Relaxed point defects in SrNaP (P-62m)

Each is one defect in a periodic cell, named by the atoms that it adds and removes. Nearby atoms may have rearranged, and its site needn't be the most stable one. Unless it was free, the lattice is the bulk crystal's, which may come from another functional.

P in place of one Na atom (Na17P19Sr18, charge -1, atomic moments summing to 0.4 μB), relaxed in r2SCAN+rVV10:
54
Lattice="7.631 0 -8.9395 -3.8155 6.6086 -8.9395 3.8155 6.6086 8.9395" pbc="T T T"
P 3.539 6.662 -15.514
Na 2.847 5.037 -13.36
Na 5.627 6.633 -13.413
Na 2.853 8.227 -13.343
Sr 5.428 3.817 -11.204
Sr 0.672 6.62 -11.157
P 3.888 6.623 -11.152
Sr 5.424 9.422 -11.179
Na 6.674 1.508 -8.959
Na 6.869 11.77 -8.956
P 0.252 4.295 -8.943
Na 3.018 5.014 -8.936
P -1.257 5.898 -8.944
Na 5.699 6.617 -8.94
Na 2.957 8.23 -8.939
Sr 5.424 3.795 -6.702
Sr 0.687 6.618 -6.707
P 3.871 6.618 -6.706
Sr 8.269 6.604 -6.725
Sr 5.415 9.43 -6.729
Sr 1.575 10.485 -6.691
Sr 1.595 2.715 -6.632
P -0.013 4.424 -4.495
P 7.598 4.383 -4.51
Na 5.651 6.599 -4.523
Na 2.881 8.234 -4.462
P -0.016 8.811 -4.495
P 7.592 8.851 -4.523
P 3.763 2.2 -4.415
Na 2.877 4.993 -4.45
P 3.768 11.022 -4.429
Sr 5.39 3.885 -2.251
Sr 0.642 6.606 -2.263
P 3.839 6.611 -2.251
Sr 8.195 6.603 -2.285
Sr 5.412 9.317 -2.313
Sr 1.545 10.67 -2.187
Sr 1.547 2.534 -2.137
P 3.942 2.275 -0.003
P 0.011 4.366 -0.013
P 7.632 4.415 -0.007
Na 2.881 4.996 -0.015
Na 5.657 6.607 -0.011
Na 2.891 8.205 -0.014
P 0.035 8.842 -0.015
P 7.589 8.823 -0.005
Sr 1.553 2.527 2.117
P 3.835 6.609 2.192
Sr 1.542 10.688 2.167
Sr 8.188 6.599 2.26
Na 2.81 4.982 4.371
Na 2.809 8.261 4.356
Na 5.581 6.602 4.484
P 3.53 6.655 6.529

P in place of one Sr atom (Na18P19Sr17, charge +1), loosely relaxed in r2SCAN+rVV10:
54
Lattice="7.631 0 -8.9395 -3.8155 6.6086 -8.9395 3.8155 6.6086 8.9395" pbc="T T T"
P 3.76 6.571 -15.645
Na 2.944 4.978 -13.417
Na 2.894 8.138 -13.376
Sr 5.328 3.86 -11.153
Sr 0.65 6.501 -11.207
P 3.789 6.607 -11.157
Sr 5.292 9.314 -11.073
Na 6.737 1.548 -8.975
Na 5.708 6.559 -9.017
Na 6.78 11.593 -8.955
Na 2.783 5.076 -8.797
Na -1.791 6.531 -8.728
Na 2.873 8.083 -8.738
P 0.034 8.83 -8.573
Sr 1.515 2.811 -6.73
Sr 5.393 3.797 -6.701
P 4.18 6.568 -6.714
Sr 8.193 6.627 -6.714
P 0.354 7.698 -6.715
Sr 5.474 9.362 -6.722
Sr 1.689 10.69 -6.713
P 0.053 8.819 -4.851
Na -1.802 6.532 -4.675
Na 2.916 8.1 -4.672
Na 2.766 5.077 -4.645
P 7.649 8.783 -4.474
P 3.803 10.983 -4.506
P 3.821 2.187 -4.389
P 7.687 4.352 -4.42
Na 5.714 6.58 -4.419
P -0.043 4.287 -4.345
Sr 1.53 2.728 -2.293
Sr 5.407 3.87 -2.298
P 3.774 6.521 -2.276
Sr 5.394 9.296 -2.257
Sr 0.667 6.496 -2.242
Sr 8.32 6.606 -2.207
Sr 1.623 10.468 -2.227
Na 2.868 8.172 -0.058
P 0.003 8.776 -0.128
P 3.793 10.899 -0.144
P 0.055 4.347 0.007
P 7.589 4.373 -0.017
Na 5.638 6.649 -0.038
P 7.629 8.791 0.019
Na 2.892 5.048 0.072
Sr 8.277 6.633 2.227
P 3.806 6.681 2.227
Sr 1.7 10.492 2.233
Sr 1.383 2.76 2.252
Na 2.902 5.052 4.424
Na 5.658 6.666 4.468
Na 2.865 8.181 4.491
P 3.885 6.56 6.714

P in place of one Sr atom (Na18P19Sr17, charge +3), loosely relaxed in r2SCAN+rVV10:
54
Lattice="7.631 0 -8.9395 -3.8155 6.6086 -8.9395 3.8155 6.6086 8.9395" pbc="T T T"
P 3.727 6.588 -15.64
Na 2.954 4.993 -13.384
Na 2.923 8.109 -13.338
Sr 0.648 6.507 -11.206
Sr 5.339 3.836 -11.144
P 3.861 6.591 -11.146
Sr 5.349 9.347 -11.118
Na 2.927 8.3 -9.11
Na 6.738 1.506 -9.007
Na 5.662 6.548 -8.954
P 7.578 8.741 -9.022
Na 6.751 11.621 -8.972
P 3.807 2.23 -8.891
Na 2.683 5.104 -8.865
Na -1.815 6.485 -8.736
P 0.197 8.562 -8.49
Sr 1.485 2.804 -6.718
Sr 5.499 3.591 -6.706
Sr 8.36 6.594 -6.733
P 3.024 7.015 -6.697
P 1.014 7.745 -6.681
Sr 5.481 9.529 -6.723
Sr 1.796 10.707 -6.716
P 0.218 8.593 -4.874
Na -1.817 6.476 -4.644
P 7.681 4.365 -4.496
Na 2.644 5.09 -4.547
Na 5.646 6.601 -4.482
P 7.565 8.741 -4.537
P 3.826 11.05 -4.473
P 3.815 2.231 -4.402
P -0.092 4.239 -4.343
Na 2.973 8.31 -4.283
Sr 5.426 3.924 -2.388
Sr 1.472 2.695 -2.316
P 3.804 6.504 -2.276
Sr 8.301 6.616 -2.265
Sr 0.634 6.445 -2.188
Sr 5.426 9.319 -2.216
Sr 1.621 10.49 -2.163
P 7.619 4.43 -0.066
Na 5.662 6.647 -0.052
Na 2.882 8.148 -0.071
P 3.766 10.876 -0.124
Na 2.955 4.971 0.047
P 0.051 4.334 0.055
Sr 1.499 2.662 2.245
P 3.848 6.615 2.207
Sr 8.245 6.645 2.234
Sr 1.66 10.466 2.236
Na 2.944 5.02 4.401
Na 5.656 6.669 4.471
Na 2.838 8.148 4.471
P 3.86 6.526 6.691

P in place of one Sr atom (Na18P19Sr17, charge -1), relaxed in r2SCAN+rVV10:
54
Lattice="7.631 0 -8.9395 -3.8155 6.6086 -8.9395 3.8155 6.6086 8.9395" pbc="T T T"
P 3.745 6.561 -15.651
Na 2.948 5.002 -13.415
Na 2.908 8.145 -13.382
Sr 5.345 3.875 -11.151
Sr 0.632 6.527 -11.188
P 3.76 6.603 -11.141
Sr 5.31 9.298 -11.148
Na 6.749 1.542 -8.966
Na 5.702 6.575 -9.043
Na 6.799 11.586 -8.966
P 3.816 11.001 -8.942
Na 2.807 5.074 -8.772
Na -1.673 6.554 -8.63
Na 2.777 8.056 -8.603
Sr 1.531 2.803 -6.719
Sr 5.442 3.801 -6.7
P 4.339 6.537 -6.704
Sr 8.08 6.595 -6.709
P 0.389 7.802 -6.709
Sr 5.475 9.352 -6.725
Sr 1.634 10.621 -6.715
Na -1.689 6.565 -4.805
Na 2.792 8.061 -4.812
P -0.026 8.907 -4.675
Na 2.826 5.055 -4.638
P 7.662 8.797 -4.462
P 3.833 11.005 -4.518
P 3.824 2.178 -4.402
P -0.023 4.275 -4.354
P 7.649 4.372 -4.405
Na 5.708 6.571 -4.365
Sr 0.652 6.515 -2.28
P 3.759 6.54 -2.275
Sr 5.375 9.3 -2.286
Sr 1.622 10.454 -2.289
Sr 1.553 2.715 -2.223
Sr 5.401 3.833 -2.221
Sr 8.316 6.59 -2.201
Na 2.853 8.165 -0.056
P 0.013 8.783 -0.127
P 3.805 10.875 -0.14
P 0.011 4.37 -0.01
Na 5.631 6.642 -0.03
P 7.627 8.782 0.017
Na 2.839 5.056 0.061
P 3.779 2.31 0.2
Sr 1.474 2.68 2.238
Sr 8.286 6.607 2.224
P 3.793 6.686 2.224
Sr 1.685 10.462 2.227
Na 2.861 5.058 4.422
Na 5.652 6.652 4.459
Na 2.869 8.179 4.5
P 3.878 6.557 6.712

P in place of one Sr atom (Na18P19Sr17, charge -3), relaxed in r2SCAN+rVV10:
54
Lattice="7.631 0 -8.9395 -3.8155 6.6086 -8.9395 3.8155 6.6086 8.9395" pbc="T T T"
P 3.841 6.57 -15.646
Na 3.014 5.068 -13.367
Na 3.061 8.12 -13.4
Sr 5.302 3.929 -11.106
Sr 0.608 6.61 -11.083
Sr 5.35 9.258 -11.128
P 3.676 6.601 -11.034
Na 5.64 6.549 -8.964
Na 6.788 1.574 -8.925
P 7.605 4.377 -8.948
P 7.589 8.767 -8.865
P 3.801 11.012 -8.904
Na 6.762 11.578 -8.925
Na -1.729 6.526 -8.767
Na 2.964 8.227 -8.76
Na 2.411 5.458 -8.435
P 0.559 7.755 -7.576
Sr 1.514 2.699 -6.736
Sr 5.444 3.793 -6.703
Sr 8.053 6.542 -6.658
Sr 1.532 10.435 -6.664
P 4.343 6.56 -6.603
Sr 5.451 9.351 -6.619
Na -0.882 6.6 -5.439
Na 2.694 8.061 -4.742
Na 2.82 5.034 -4.627
P 3.819 2.162 -4.526
P 3.829 11.021 -4.477
P -0.027 4.222 -4.392
P 7.668 4.368 -4.41
P 7.653 8.805 -4.38
Na 5.712 6.62 -4.296
P -0.054 8.965 -4.174
Sr 1.511 2.73 -2.288
Sr 5.39 3.859 -2.346
Sr 0.547 6.601 -2.269
P 3.718 6.568 -2.272
Sr 5.361 9.371 -2.198
Sr 1.593 10.45 -2.205
Sr 8.315 6.593 -2.15
P 3.688 2.395 -0.321
P 3.728 10.74 -0.065
Na 2.782 5.067 -0.027
Na 5.586 6.55 -0.009
Na 2.78 8.105 -0.01
P 7.62 8.733 0.032
Sr 1.778 2.645 2.216
P 3.73 6.564 2.252
Sr 8.3 6.58 2.254
Sr 1.616 10.425 2.256
Na 2.86 5.009 4.544
Na 5.649 6.582 4.473
Na 2.843 8.136 4.514
P 3.857 6.589 6.753

P in place of one Sr atom (Na18P19Sr17, charge -5), loosely relaxed in r2SCAN+rVV10:
54
Lattice="7.631 0 -8.9395 -3.8155 6.6086 -8.9395 3.8155 6.6086 8.9395" pbc="T T T"
P 3.892 6.586 -15.645
Na 2.997 5.035 -13.405
Na 3.046 8.14 -13.415
Sr 0.573 6.65 -11.192
Sr 5.324 3.871 -11.114
P 3.647 6.548 -11.081
Sr 5.243 9.278 -11.063
Na 5.693 6.555 -9.112
Na 6.917 1.557 -8.937
P 7.611 8.797 -8.88
Na 6.822 11.619 -8.941
Na 2.692 8.169 -8.756
Na 2.524 5.39 -8.45
Na -1.025 6.608 -8.335
Sr 1.479 2.708 -6.722
Sr 5.484 3.745 -6.728
P 4.647 6.524 -6.702
Sr 7.964 6.517 -6.707
Sr 5.42 9.323 -6.692
Sr 1.453 10.246 -6.716
P 1.058 7.266 -6.642
Na -1.144 6.611 -5.071
Na 2.525 5.384 -5.004
P 3.783 2.115 -4.612
Na 2.779 8.212 -4.639
P 3.824 11.028 -4.501
P -0.139 4.132 -4.355
P 7.619 4.364 -4.41
P 7.611 8.807 -4.402
Na 5.71 6.625 -4.302
P -0.2 9.131 -4.027
Sr 1.495 2.685 -2.351
Sr 5.236 3.916 -2.434
Sr 0.626 6.63 -2.373
P 3.742 6.669 -2.308
Sr 8.276 6.584 -2.152
Sr 5.37 9.387 -2.218
Sr 1.522 10.548 -2.174
P 3.69 2.522 -0.432
P -0.004 4.374 -0.06
Na 2.763 5.063 -0.102
P 3.75 10.714 -0.112
P 7.606 4.413 0.042
Na 5.573 6.54 -0.003
Na 2.771 8.111 -0.031
P 7.611 8.726 0.02
Sr 1.905 2.614 2.239
P 3.699 6.553 2.21
Sr 8.279 6.564 2.216
Sr 1.626 10.434 2.239
Na 5.59 6.517 4.387
Na 2.762 5.061 4.53
Na 2.774 8.114 4.47
P 3.757 6.617 6.69

P in place of one Sr atom (Na18P19Sr17, charge +2, atomic moments summing to 0.4 μB), loosely relaxed in r2SCAN+rVV10:
54
Lattice="7.631 0 -8.9395 -3.8155 6.6086 -8.9395 3.8155 6.6086 8.9395" pbc="T T T"
P 3.749 6.598 -15.644
Na 2.956 4.991 -13.404
Na 2.928 8.115 -13.353
Sr 0.644 6.519 -11.199
P 3.856 6.596 -11.157
Sr 5.329 3.845 -11.142
Sr 5.365 9.342 -11.14
Na 2.915 8.311 -9.102
Na 6.747 1.51 -9.003
P 7.579 8.743 -9.012
Na 6.76 11.617 -8.96
P 3.814 2.231 -8.898
Na 5.629 6.569 -8.948
Na 2.677 5.128 -8.83
Na -1.757 6.501 -8.704
P 0.18 8.642 -8.543
Sr 1.492 2.794 -6.718
Sr 5.474 3.611 -6.7
Sr 8.361 6.597 -6.727
P 3.092 7.05 -6.7
P 0.911 7.605 -6.693
Sr 5.426 9.489 -6.72
Sr 1.788 10.629 -6.714
P 0.192 8.65 -4.84
Na -1.769 6.491 -4.683
Na 2.635 5.106 -4.581
P 7.673 4.374 -4.493
Na 5.616 6.598 -4.504
P 7.572 8.736 -4.53
P 3.844 11.048 -4.464
P 3.819 2.232 -4.404
P -0.086 4.226 -4.328
Na 2.94 8.302 -4.292
Sr 5.423 3.918 -2.363
Sr 1.503 2.69 -2.295
P 3.797 6.503 -2.272
Sr 8.3 6.607 -2.258
Sr 0.621 6.465 -2.195
Sr 5.43 9.32 -2.217
Sr 1.616 10.491 -2.181
P 7.641 4.437 -0.071
Na 2.878 8.147 -0.067
P 3.767 10.864 -0.124
Na 5.663 6.645 -0.043
P 0.034 4.352 0.058
Na 2.96 4.966 0.056
Sr 1.513 2.674 2.245
P 3.852 6.615 2.211
Sr 8.257 6.627 2.228
Sr 1.647 10.461 2.238
Na 2.964 4.998 4.396
Na 5.671 6.654 4.454
Na 2.856 8.138 4.487
P 3.873 6.53 6.695

P in place of one Sr atom (Na18P19Sr17, charge -2, atomic moments summing to 0.4 μB), relaxed in r2SCAN+rVV10:
54
Lattice="7.631 0 -8.9395 -3.8155 6.6086 -8.9395 3.8155 6.6086 8.9395" pbc="T T T"
P 3.79 6.574 -15.641
Na 2.997 5.036 -13.388
Na 2.989 8.125 -13.385
Sr 0.624 6.552 -11.168
Sr 5.334 3.911 -11.139
P 3.706 6.593 -11.073
Sr 5.342 9.261 -11.133
Na 5.681 6.568 -8.999
Na 6.763 1.572 -8.938
P 7.623 8.777 -8.918
P 3.796 10.998 -8.913
Na 6.762 11.582 -8.939
Na 2.721 5.147 -8.684
Na -1.743 6.559 -8.726
Na 2.847 8.121 -8.69
P 0.431 7.824 -7.25
Sr 1.514 2.755 -6.715
Sr 5.455 3.79 -6.687
P 4.319 6.538 -6.663
Sr 8.083 6.569 -6.678
Sr 5.444 9.345 -6.667
Sr 1.588 10.53 -6.654
Na -1.24 6.604 -5.193
Na 2.692 8.045 -4.793
Na 2.819 5.046 -4.637
P 3.82 2.171 -4.465
P 3.826 11.009 -4.495
P -0.022 4.252 -4.374
P 7.657 4.371 -4.405
P 7.65 8.798 -4.415
Na 5.698 6.592 -4.339
P -0.045 8.97 -4.279
Sr 1.529 2.721 -2.263
Sr 5.414 3.843 -2.293
Sr 0.601 6.587 -2.269
P 3.747 6.557 -2.27
Sr 8.307 6.597 -2.166
Sr 5.354 9.331 -2.25
Sr 1.593 10.456 -2.222
P 3.749 2.309 -0.172
P 3.78 10.841 -0.097
P 0.015 4.371 0.002
Na 2.833 5.055 0.001
Na 5.62 6.589 -0.011
Na 2.832 8.145 -0.022
P 7.615 8.778 0.03
P 3.763 6.609 2.245
Sr 8.286 6.596 2.246
Sr 1.639 10.432 2.23
Sr 1.618 2.695 2.263
Na 2.854 5.038 4.52
Na 5.649 6.615 4.476
Na 2.858 8.165 4.511
P 3.858 6.589 6.745

Na in place of one P atom (Na19P17Sr18, charge +2), loosely relaxed in r2SCAN+rVV10:
54
Lattice="7.631 0 -8.9395 -3.8155 6.6086 -8.9395 3.8155 6.6086 8.9395" pbc="T T T"
P 3.831 6.583 -15.653
Na 2.836 5.03 -13.456
Na 5.652 6.559 -13.383
Na 2.887 8.18 -13.423
Sr 5.217 3.843 -11.354
Sr 0.654 6.57 -11.168
P 3.794 6.616 -11.199
Sr 5.388 9.36 -11.197
Na 7.612 4.415 -8.959
Na 2.831 8.222 -8.952
Na 6.733 11.551 -8.955
Na 6.651 1.399 -8.95
P 3.892 2.249 -8.941
P 0.004 4.405 -8.927
Na 2.919 5.009 -8.945
Na -1.973 6.618 -8.941
Na 5.52 6.766 -8.947
Sr 1.556 2.752 -6.726
Sr 0.654 6.589 -6.725
P 3.794 6.607 -6.701
Sr 5.391 9.349 -6.712
Sr 1.586 10.485 -6.713
Sr 5.247 3.847 -6.537
Sr 8.329 6.758 -6.529
P 7.637 4.406 -4.554
P 3.813 2.17 -4.472
Na 5.645 6.622 -4.483
Na 2.944 8.251 -4.515
P 0.039 8.822 -4.475
P 7.605 8.829 -4.481
P 3.82 11.017 -4.486
P 0.006 4.411 -4.382
Na 2.861 5.039 -4.445
Sr 1.683 2.612 -2.394
Sr 0.715 6.769 -2.41
Sr 5.419 3.875 -2.251
P 3.842 6.63 -2.259
Sr 8.266 6.593 -2.255
Sr 5.37 9.359 -2.234
Sr 1.605 10.491 -2.233
P 3.748 2.24 -0.011
P 7.637 4.408 -0.023
Na 3.101 5.057 -0.003
Na 5.705 6.662 -0.019
Na 2.887 8.189 -0.004
P 0.008 8.707 -0.008
P 3.844 6.641 2.245
Sr 8.269 6.59 2.22
Sr 1.597 10.488 2.222
Sr 1.689 2.618 2.407
Na 5.679 6.554 4.437
Na 2.931 5.017 4.462
Na 2.946 8.227 4.503
P 3.832 6.581 6.698

Na in place of one P atom (Na19P17Sr18, charge +4), relaxed in r2SCAN+rVV10:
54
Lattice="7.631 0 -8.9395 -3.8155 6.6086 -8.9395 3.8155 6.6086 8.9395" pbc="T T T"
P 3.859 6.514 -15.64
Na 2.822 5.026 -13.465
Na 2.869 8.162 -13.442
Na 5.643 6.523 -13.321
Sr 5.158 3.868 -11.388
Sr 0.626 6.556 -11.193
P 3.736 6.63 -11.19
Sr 5.376 9.324 -11.196
Na 2.774 8.24 -8.957
Na 6.745 11.461 -8.968
Na 6.66 1.233 -8.941
P 4.066 2.343 -8.945
P 0.012 4.416 -8.887
Na 2.883 5.024 -8.94
Na -1.98 6.594 -8.939
Na 5.432 6.744 -8.939
Sr 1.589 2.766 -6.698
Sr 0.63 6.573 -6.681
P 3.727 6.612 -6.7
Sr 5.354 9.337 -6.717
Sr 1.591 10.508 -6.716
Sr 5.165 3.873 -6.478
Sr 8.409 6.808 -6.48
P 7.638 4.401 -4.706
P 3.828 2.144 -4.487
Na 5.653 6.644 -4.515
Na 2.968 8.263 -4.523
P 0.062 8.816 -4.462
P 7.599 8.833 -4.481
P 3.818 11.014 -4.488
Na 2.871 5.06 -4.395
P 0.014 4.402 -4.215
Sr 1.709 2.486 -2.506
Sr 0.792 6.806 -2.441
Sr 5.388 3.884 -2.271
Sr 8.287 6.585 -2.281
P 3.907 6.676 -2.26
Sr 5.375 9.387 -2.253
Sr 1.633 10.487 -2.242
P 7.622 4.399 -0.071
P 3.489 2.391 0.002
Na 0.209 4.211 -0.004
Na 3.235 5.19 -0.001
Na 5.793 6.717 -0.023
Na 2.943 8.233 0
P 0.014 8.532 -0.003
Sr 8.297 6.564 2.232
P 3.884 6.696 2.246
Sr 1.605 10.466 2.236
Sr 1.699 2.5 2.517
Na 2.944 5.003 4.435
Na 5.677 6.514 4.409
Na 2.953 8.213 4.537
P 3.832 6.516 6.688

Na in place of one P atom (Na19P17Sr18, charge -2), relaxed in r2SCAN+rVV10:
54
Lattice="7.631 0 -8.9395 -3.8155 6.6086 -8.9395 3.8155 6.6086 8.9395" pbc="T T T"
Na 3.803 6.609 -15.674
P 3.824 6.607 -11.275
Sr 5.371 3.897 -11.231
Sr 0.676 6.607 -11.234
Sr 5.372 9.316 -11.231
Na 6.641 1.719 -8.941
Na 2.894 5.025 -8.947
Na -1.842 6.608 -8.933
Na 5.658 6.608 -8.946
Na 2.891 8.187 -8.949
Na 6.641 11.498 -8.94
Sr 1.607 2.797 -6.701
Sr 5.456 3.785 -6.723
Sr 0.524 6.606 -6.715
P 3.831 6.608 -6.719
Sr 8.27 6.606 -6.703
Sr 5.457 9.431 -6.723
Sr 1.607 10.417 -6.701
Na 6.642 1.708 -4.505
Na 2.893 5.014 -4.489
Na -1.854 6.604 -4.505
Na 5.675 6.608 -4.493
Na 2.894 8.199 -4.489
Na 6.642 11.509 -4.505
P 3.749 2.227 -4.427
P 0.047 4.353 -4.419
P 7.654 4.474 -4.418
P 7.654 8.742 -4.419
P 0.047 8.861 -4.42
P 3.751 10.988 -4.426
Sr 5.38 3.885 -2.253
P 3.832 6.607 -2.25
Sr 5.381 9.329 -2.253
Sr 1.577 2.738 -2.175
Sr 0.667 6.608 -2.25
Sr 8.28 6.607 -2.18
Sr 1.575 10.475 -2.176
P 7.573 4.362 -0.051
P 0.006 4.484 -0.053
P 0.008 8.734 -0.052
P 7.575 8.852 -0.051
P 3.872 2.236 -0.047
Na 2.921 5.031 -0.024
Na 5.635 6.607 -0.026
Na 2.92 8.184 -0.026
P 3.87 10.979 -0.048
Sr 1.698 2.946 2.237
P 3.862 6.609 2.25
Sr 8.036 6.607 2.23
Sr 1.698 10.266 2.236
Na 2.923 5.039 4.529
Na 5.635 6.608 4.523
Na 2.923 8.177 4.53
P 3.837 6.607 6.806

Na in place of one P atom (Na19P17Sr18, charge +3, atomic moments summing to 0.3 μB), relaxed in r2SCAN+rVV10:
54
Lattice="7.631 0 -8.9395 -3.8155 6.6086 -8.9395 3.8155 6.6086 8.9395" pbc="T T T"
P 3.849 6.556 -15.651
Na 2.824 5.036 -13.465
Na 5.649 6.554 -13.366
Na 2.882 8.174 -13.435
Sr 5.171 3.852 -11.391
Sr 0.639 6.565 -11.184
P 3.77 6.622 -11.198
Sr 5.378 9.35 -11.208
Na 7.61 4.417 -8.956
Na 2.787 8.24 -8.959
Na 6.74 11.504 -8.958
Na 6.653 1.321 -8.945
P 3.972 2.295 -8.944
P 0.003 4.408 -8.905
Na 2.899 5.011 -8.943
Na -1.972 6.607 -8.941
Na 5.449 6.8 -8.945
Sr 1.569 2.754 -6.711
Sr 0.642 6.595 -6.708
P 3.765 6.605 -6.702
Sr 5.363 9.356 -6.707
Sr 1.606 10.502 -6.708
Sr 5.198 3.849 -6.493
Sr 8.368 6.794 -6.494
P 7.633 4.41 -4.619
P 3.813 2.16 -4.474
Na 5.641 6.638 -4.495
Na 2.959 8.26 -4.523
P 0.046 8.828 -4.477
P 7.596 8.832 -4.48
P 3.82 11.017 -4.48
Na 2.858 5.046 -4.427
P 0.005 4.407 -4.312
Sr 1.702 2.564 -2.433
Sr 0.751 6.807 -2.446
Sr 5.411 3.882 -2.263
P 3.865 6.647 -2.255
Sr 8.277 6.59 -2.264
Sr 5.365 9.376 -2.245
Sr 1.621 10.487 -2.244
P 7.636 4.408 -0.051
P 3.668 2.288 -0.005
Na 3.17 5.1 -0.001
Na 5.746 6.689 -0.018
Na 2.901 8.205 -0.002
P 0.005 8.619 -0.006
Sr 8.283 6.57 2.228
P 3.859 6.662 2.243
Sr 1.596 10.475 2.232
Sr 1.698 2.576 2.446
Na 5.681 6.537 4.428
Na 2.937 5.014 4.452
Na 2.955 8.221 4.521
P 3.836 6.556 6.697

Na in place of one P atom (Na19P17Sr18, charge +1, atomic moments summing to 0.2 μB), relaxed in r2SCAN+rVV10:
54
Lattice="7.631 0 -8.9395 -3.8155 6.6086 -8.9395 3.8155 6.6086 8.9395" pbc="T T T"
P 3.829 6.574 -15.658
Na 2.829 5.033 -13.461
Na 2.871 8.198 -13.457
Na 5.649 6.57 -13.385
Sr 5.207 3.869 -11.315
Sr 0.65 6.586 -11.167
P 3.75 6.652 -11.224
Sr 5.382 9.355 -11.2
Na 6.641 1.451 -8.951
Na 2.924 5.017 -8.951
Na 5.496 6.742 -8.969
Na 2.832 8.217 -8.95
P 3.835 2.219 -8.949
Na -1.979 6.615 -8.939
Na 6.717 11.56 -8.943
Sr 1.567 2.752 -6.721
Sr 0.654 6.593 -6.721
P 3.763 6.626 -6.692
Sr 5.383 9.343 -6.716
Sr 1.605 10.466 -6.707
Sr 5.228 3.858 -6.592
Sr 8.367 6.729 -6.568
P 7.635 4.408 -4.56
P 3.806 2.188 -4.479
Na 5.662 6.627 -4.508
Na 2.929 8.238 -4.491
P 0.03 8.814 -4.461
P 7.618 8.825 -4.493
P 3.815 11.007 -4.477
P 0 4.407 -4.382
Na 2.862 5.042 -4.437
Sr 1.695 2.626 -2.356
Sr 0.716 6.732 -2.37
Sr 5.417 3.852 -2.258
P 3.895 6.63 -2.263
Sr 8.255 6.6 -2.253
Sr 5.372 9.353 -2.232
Sr 1.598 10.48 -2.222
P 3.797 2.194 -0.002
P 7.637 4.397 -0.027
Na 0.022 4.507 -0.015
Na 3.126 5.039 0.004
Na 5.708 6.646 -0.007
Na 2.894 8.164 -0.003
P 0.007 8.718 -0.004
P 3.812 11.007 0.014
Sr 8.248 6.594 2.218
Sr 1.592 10.48 2.222
P 3.902 6.647 2.262
Sr 1.691 2.631 2.364
Na 2.931 5.015 4.462
Na 5.685 6.557 4.459
Na 2.951 8.225 4.511
P 3.827 6.569 6.708

Na in place of one P atom (Na19P17Sr18, charge -1, atomic moments summing to 0.2 μB), relaxed in r2SCAN+rVV10:
54
Lattice="7.631 0 -8.9395 -3.8155 6.6086 -8.9395 3.8155 6.6086 8.9395" pbc="T T T"
Na 3.818 6.607 -15.681
P 3.831 6.606 -11.271
Sr 5.381 3.89 -11.221
Sr 0.681 6.605 -11.236
Sr 5.378 9.326 -11.222
Na 6.635 1.715 -8.965
Na 2.9 5.025 -8.953
Na -1.811 6.608 -8.972
Na 5.669 6.607 -8.95
Na 2.9 8.188 -8.955
Na 6.635 11.499 -8.965
Sr 1.602 2.787 -6.7
Sr 5.433 3.805 -6.72
Sr 0.539 6.604 -6.716
P 3.843 6.608 -6.724
Sr 8.254 6.604 -6.701
Sr 5.433 9.413 -6.72
Sr 1.605 10.429 -6.701
Na 6.64 1.705 -4.479
Na 2.9 5.018 -4.489
Na -1.831 6.608 -4.476
Na 5.676 6.607 -4.492
Na 2.901 8.196 -4.49
Na 6.64 11.511 -4.479
P 3.758 2.219 -4.44
P 0.046 4.356 -4.428
P 7.652 4.449 -4.436
P 7.652 8.766 -4.437
P 0.046 8.859 -4.428
P 3.758 10.996 -4.44
P 3.83 6.608 -2.255
Sr 1.585 2.75 -2.19
Sr 5.384 3.885 -2.249
Sr 0.671 6.605 -2.243
Sr 8.265 6.605 -2.186
Sr 5.381 9.331 -2.248
Sr 1.588 10.466 -2.19
P 3.872 2.239 -0.039
P 7.577 4.373 -0.036
P 0.011 4.455 -0.032
Na 2.914 5.035 -0.029
Na 5.62 6.607 -0.035
Na 2.914 8.18 -0.029
P 0.012 8.759 -0.031
P 7.578 8.841 -0.036
P 3.871 10.977 -0.039
Sr 1.72 2.925 2.236
Sr 7.983 6.604 2.236
Sr 1.72 10.294 2.236
P 3.827 6.607 2.253
Na 2.914 5.04 4.536
Na 5.618 6.607 4.539
Na 2.914 8.176 4.536
P 3.829 6.608 6.81

Sr in place of one P atom (Na18P17Sr19, charge +1, atomic moments summing to 0.5 μB), loosely relaxed in r2SCAN+rVV10:
54
Lattice="7.631 0 -8.9395 -3.8155 6.6086 -8.9395 3.8155 6.6086 8.9395" pbc="T T T"
Sr 5.311 4.045 -11.386
Sr 5.297 9.136 -11.426
P 3.785 6.597 -11.26
Sr 0.729 6.616 -11.148
Na 6.549 10.937 -9.528
Na 6.58 2.244 -9.424
P 3.871 2.164 -8.873
P 0.109 4.361 -8.917
Na 2.968 4.993 -8.913
Na -1.654 6.614 -8.933
Na 5.703 6.619 -8.918
Na 2.968 8.229 -8.916
P 0.109 8.865 -8.918
P 3.877 11.061 -8.866
Sr 6.72 13.158 -7.853
Sr 5.449 3.832 -6.662
Sr 0.661 6.617 -6.678
P 3.846 6.611 -6.699
Sr 5.463 9.38 -6.66
Sr 1.61 2.841 -6.624
Sr 8.319 6.62 -6.633
Sr 1.605 10.377 -6.624
Na -1.993 6.592 -4.719
Na 6.59 1.613 -4.561
Na 5.686 6.611 -4.48
Na 6.6 11.577 -4.534
P 0.032 4.401 -4.411
P 7.669 4.426 -4.417
Na 2.946 5.041 -4.443
Na 2.947 8.182 -4.447
P 0.028 8.821 -4.413
P 7.674 8.787 -4.408
P 3.755 2.232 -4.346
P 3.757 10.993 -4.345
Sr 5.438 3.88 -2.207
Sr 0.688 6.623 -2.231
P 3.886 6.612 -2.212
Sr 8.218 6.618 -2.183
Sr 5.446 9.337 -2.204
Sr 1.69 2.844 -2.134
Sr 1.693 10.37 -2.133
P 0.115 4.556 0.038
Na 5.679 6.611 -0.019
P 0.119 8.682 0.043
Na 2.998 5.076 0.052
Na 2.999 8.145 0.051
Sr 1.668 2.857 2.223
Sr 1.671 10.333 2.235
P 4 6.613 2.363
Sr 7.595 6.618 2.491
Na 2.941 5.011 4.59
Na 2.944 8.207 4.597
Na 5.55 6.61 4.805
P 3.809 6.609 7.028
